Relaxed structures from a DFT study of the reaction C3H4F3S* + H* → CF3C2H4SH at a full inhibitor layer of CF3C2H4SH (bound by CF3C2H4SH + OH* → C3H4SF3* + H2O; 2.7 per nm²) on amorphous Al2O3 with 7.2 OH per nm²

They can include metastable forms and reference structures, such as a clean host or a free molecule. Learned potentials proposed many of the starting structures, and made any amorphous part.

A slab (Al36C9F9H23O58S3), relaxed in r2SCAN+rVV10 with the first 52 atoms held:
138
Lattice="10.3634 0 0 -0.0736 10.699 0 0 0 30" pbc="T T F"
H 0.559 4.656 6
H 9.607 0.713 6.199
H 5.632 10.403 6.731
O 0.467 5.129 6.829
O 9.748 10.666 6.761
H 9.216 6.821 7.071
O 5.081 10.394 7.52
H 5.85 3.325 7.611
H 1.074 0.032 7.696
O 8.667 6.339 7.703
O 9.895 2.857 7.856
O 7.309 9.059 7.923
O 7.394 1.112 8.008
O 5.21 2.731 8.013
O 2.407 3.369 8.13
Al 9.449 4.684 8.081
Al 1.776 5.05 8.104
O 2.843 6.349 8.106
Al 8.641 10.293 8.097
O 1.708 0.529 8.281
Al 1.059 2.227 8.485
Al 5.694 1.061 8.626
O 7.882 4.029 8.639
O 9.609 8.793 8.656
Al 8.473 2.212 8.85
Al 5.698 9.097 8.78
Al 8.071 7.672 8.858
O 3.776 9.044 9.201
Al 3.864 3.176 9.336
O 0.419 4.942 9.326
O 9.387 0.712 9.424
Al 3.141 7.388 9.432
O 4.031 1.361 9.509
O 6.329 7.542 9.528
Al 2.936 10.63 9.5
O 5.972 10.427 9.972
Al 6.879 4.149 10.114
O 0.801 2.328 10.245
O 5.134 4.168 10.174
Al 10.305 8.272 10.16
O 1.593 7.613 10.329
O 9.011 7.104 10.36
O 7.605 2.534 10.503
O 2.728 4.054 10.619
Al 0.226 0.58 10.739
O 4.096 6.629 10.674
Al 0.954 4.024 10.781
O 1.936 10.629 10.955
O 7.274 5.504 11.122
Al 5.875 6.843 11.183
O 9.971 9.604 11.252
Al 4.009 4.947 11.604
Al 5.879 10.119 11.644
Al 8.88 5.94 11.706
O 10.071 4.598 11.932
Al 8.004 1.819 12.098
Al 2.011 7.279 12.086
O 9.708 1.261 12.204
O 6.381 8.464 12.219
O 4.39 10.557 12.518
O 6.868 0.549 12.598
O 2.492 5.646 12.578
O 5.252 5.964 12.604
O 0.318 7.468 12.692
Al 2.561 10.409 12.685
O 4.449 3.615 12.852
Al 10.111 9.163 12.897
O 2.778 8.539 13.065
O 7.577 3.116 13.172
O 2.318 1.449 13.351
O 8.644 5.964 13.519
O 0.918 10.241 13.518
Al 0.397 1.232 13.706
Al 6.002 3.366 13.812
Al 9.722 4.411 13.804
Al 3.502 2.561 13.883
Al 7.117 8.557 13.899
Al 5.405 0.25 14.038
O 8.861 8.642 13.975
O 0.115 2.898 14.184
Al 2.295 5.385 14.313
Al 5.194 6.171 14.298
Al 10.003 7.078 14.446
O 5.079 1.916 14.525
O 0.601 5.541 14.552
O 3.549 6.575 14.847
O 6.527 7.188 14.811
O 6.683 10.048 14.839
O 6.064 4.748 14.923
Al 2.901 8.334 14.924
O 3.961 9.937 14.945
O 9.543 0.823 15.049
O 2.752 3.78 14.981
Al 7.678 5.665 15.191
O 1.068 8.057 15.231
O 8.699 4.21 15.368
Al 9.368 2.587 15.678
H 2.073 3.436 15.65
Al 8.13 0.069 15.769
O 8.963 6.769 15.926
H 3.961 10.055 15.918
H 1.006 7.96 16.195
O 7.763 1.767 16.321
H 8.745 7.538 16.498
H 7.074 2.143 16.872
H 5.432 7.901 16.939
H 4.207 5.674 16.971
S 0.706 2.759 17.211
H 0.03 5.088 17.204
S 3.098 8.457 17.311
F 6.912 5.846 17.361
S 8.338 9.419 17.509
H 0.243 10.31 17.532
C 4.7 7.66 17.711
C 4.581 6.146 17.879
C 0.445 4.413 17.952
F 5.816 4.14 18.154
C 5.883 5.483 18.229
H 1.428 4.781 18.251
C 9.793 10.264 18.258
H 9.57 0.589 18.483
H 5.048 8.112 18.64
H 3.885 5.904 18.686
H 8.894 3.999 18.878
F 9.216 6.589 19.048
C 9.897 4.323 19.168
H 0.418 8.635 19.302
F 6.332 5.799 19.44
C 10.248 9.559 19.526
F 1.961 0.133 19.627
H 10.284 3.606 19.894
C 9.754 5.649 19.861
H 9.401 9.315 20.169
F 0.582 6.138 20.273
C 0.811 10.436 20.329
F 0.263 0.864 20.755
F 8.964 5.57 20.945
F 1.258 9.799 21.425

A slab (Al36C6F6H18O58S2), relaxed in r2SCAN+rVV10 with the first 52 atoms held:
126
Lattice="10.3634 0 0 -0.0736 10.699 0 0 0 30" pbc="T T F"
H 0.559 4.656 6
H 9.607 0.713 6.199
H 5.632 10.403 6.731
O 0.467 5.129 6.829
O 9.748 10.666 6.761
H 9.216 6.821 7.071
O 5.081 10.394 7.52
H 5.85 3.325 7.611
H 1.074 0.032 7.696
O 8.667 6.339 7.703
O 9.895 2.857 7.856
O 7.309 9.059 7.923
O 7.394 1.112 8.008
O 5.21 2.731 8.013
O 2.407 3.369 8.13
Al 9.449 4.684 8.081
Al 1.776 5.05 8.104
O 2.843 6.349 8.106
Al 8.641 10.293 8.097
O 1.708 0.529 8.281
Al 1.059 2.227 8.485
Al 5.694 1.061 8.626
O 7.882 4.029 8.639
O 9.609 8.793 8.656
Al 8.473 2.212 8.85
Al 5.698 9.097 8.78
Al 8.071 7.672 8.858
O 3.776 9.044 9.201
Al 3.864 3.176 9.336
O 0.419 4.942 9.326
O 9.387 0.712 9.424
Al 3.141 7.388 9.432
O 4.031 1.361 9.509
O 6.329 7.542 9.528
Al 2.936 10.63 9.5
O 5.972 10.427 9.972
Al 6.879 4.149 10.114
O 0.801 2.328 10.245
O 5.134 4.168 10.174
Al 10.305 8.272 10.16
O 1.593 7.613 10.329
O 9.011 7.104 10.36
O 7.605 2.534 10.503
O 2.728 4.054 10.619
Al 0.226 0.58 10.739
O 4.096 6.629 10.674
Al 0.954 4.024 10.781
O 1.936 10.629 10.955
O 7.274 5.504 11.122
Al 5.875 6.843 11.183
O 9.971 9.604 11.252
Al 4.009 4.947 11.604
Al 5.845 10.088 11.637
Al 8.89 5.948 11.712
O 10.11 4.632 11.962
Al 8.002 1.718 12.054
Al 2.002 7.292 12.104
O 9.72 1.279 12.17
O 6.349 8.429 12.194
O 4.368 10.543 12.519
O 6.908 0.455 12.555
O 2.506 5.672 12.589
O 5.25 5.942 12.601
O 4.531 3.507 12.711
O 0.312 7.517 12.72
Al 2.531 10.433 12.691
Al 10.081 9.205 12.906
O 2.747 8.574 13.072
O 2.279 1.492 13.308
O 7.595 2.826 13.408
O 8.687 6.003 13.518
O 0.888 10.276 13.545
Al 0.402 1.272 13.685
Al 5.932 3.307 13.809
Al 3.451 2.641 13.86
Al 9.899 4.549 13.878
Al 7.079 8.538 13.86
O 8.82 8.685 13.98
Al 5.281 0.221 14.073
O -0.001 2.907 14.176
Al 5.172 6.145 14.295
Al 2.372 5.384 14.357
O 5.017 1.892 14.52
Al 10.018 7.159 14.48
O 0.679 5.662 14.612
O 9.298 0.834 14.828
O 3.572 6.667 14.846
O 6.521 7.165 14.785
O 6.553 9.98 14.821
Al 8.687 2.561 14.929
O 2.928 3.885 14.892
O 6.089 4.72 14.864
Al 2.869 8.364 14.93
O 3.823 10.006 14.968
Al 7.672 5.705 15.153
O 8.693 4.268 15.325
O 1.04 8.165 15.282
Al 8.006 0.031 15.69
O 8.945 6.813 15.926
H 3.816 10.128 15.942
O 7.493 1.75 16.101
H 1.013 7.996 16.238
H 8.724 7.573 16.496
H 6.766 2.123 16.604
H 4.178 5.658 16.931
H 5.421 7.873 16.915
H 0.234 10.579 17.138
F 6.891 5.819 17.333
S 3.114 8.472 17.337
S 8.414 9.566 17.507
C 4.7 7.634 17.698
C 4.559 6.119 17.843
C 9.898 10.556 17.975
F 5.783 4.104 18.097
H 9.639 0.876 18.175
C 5.854 5.442 18.188
H 3.858 5.872 18.643
H 5.075 8.063 18.628
F 2.138 0.716 18.874
H 0.743 9.054 18.97
C 0.205 9.972 19.209
F 6.3 5.744 19.408
C 1.27 0.248 19.793
H 9.838 9.755 19.99
F 0.65 1.328 20.32
F 1.918 10.387 20.779
